Relaxed crystal structures

Hf3ZrO8 (P-4m2), relaxed in r2SCAN:
{"group": "P-4m2", "cell": {"a": 3.998, "c": 10.585}, "sites": [["Zr", "1a", 0, 0, 0], ["Hf", "1c", 0.5, 0.5, 0.5], ["Hf", "2g", 0, 0.5, 0.2514], ["O", "2e", 0, 0, 0.204], ["O", "2f", 0.5, 0.5, 0.2988], ["O", "2g", 0, 0.5, 0.0502], ["O", "2g", 0, 0.5, 0.4526]]}

Zr6Si2O15 (Cm), relaxed in r2SCAN:
{"group": "Cm", "cell": {"a": 7.004, "b": 7.039, "c": 10.423, "beta": 88.11}, "sites": [["Zr", "2a", 0, 0, 0], ["Zr", "2a", 0.4937, 0, 0.5045], ["Zr", "4b", 0.2327, 0.2547, 0.2509], ["Zr", "4b", 0.2602, 0.2549, 0.7496], ["Si", "2a", 0.0005, 0, 0.489], ["Si", "2a", 0.4991, 0, 0.0016], ["O", "2a", 0.1762, 0, 0.1698], ["O", "2a", 0.8008, 0, 0.1598], ["O", "4b", 0.0042, 0.1894, 0.8397], ["O", "2a", 0.6713, 0, 0.6669], ["O", "2a", 0.2915, 0, 0.6596], ["O", "4b", 0.4757, 0.1843, 0.3408], ["O", "2a", 0.7821, 0, 0.4155], ["O", "4b", -0.0209, 0.2005, 0.5817], ["O", "2a", 0.704, 0, 0.9171], ["O", "2a", 0.3009, 0, 0.919], ["O", "4b", 0.4953, 0.2008, 0.0858]]}
